Relaxed crystal structures

FeRu3Al4 (Im-3m), relaxed in r2SCAN:
{"group": "Im-3m", "cell": {"a": 5.943}, "sites": [["Fe", "2a", 0, 0, 0], ["Ru", "6b", 0, 0.5, 0.5], ["Al", "8c", 0.25, 0.25, 0.25]]}

Ta2FeAl3 (R-3m), relaxed in r2SCAN:
{"group": "R-3m", "cell": {"a": 5.053, "c": 12.106}, "sites": [["Ta", "6c", 0, 0, 0.3764], ["Fe", "3a", 0, 0, 0], ["Al", "9d", 0.5, 0, 0.5]]}

Nb2FeAl3 (R-3m), relaxed in r2SCAN:
{"group": "R-3m", "cell": {"a": 5.091, "c": 12.136}, "sites": [["Nb", "6c", 0, 0, 0.377], ["Fe", "3a", 0, 0, 0], ["Al", "9d", 0.5, 0, 0.5]]}

Mo2FeAl3 (R-3m), relaxed in r2SCAN:
{"group": "R-3m", "cell": {"a": 5.029, "c": 11.475}, "sites": [["Mo", "6c", 0, 0, 0.3837], ["Fe", "3a", 0, 0, 0], ["Al", "9d", 0.5, 0, 0.5]]}

Nb2FeAl3 (Cmcm), relaxed in r2SCAN:
{"group": "Cmcm", "cell": {"a": 5.088, "b": 8.627, "c": 8.276}, "sites": [["Nb", "8f", 0, 0.3399, 0.0644], ["Fe", "4c", 0, 0.8405, 0.25], ["Al", "4a", 0, 0, 0], ["Al", "8g", 0.2585, 0.0954, 0.25]]}

Nb2FeAl3 (P4332), relaxed in r2SCAN:
{"group": "P4_332", "cell": {"a": 7.127}, "sites": [["Nb", "8c", 0.0035, 0.0035, 0.0035], ["Fe", "4b", 0.625, 0.625, 0.625], ["Al", "12d", 0.125, 0.3658, 0.8842]]}
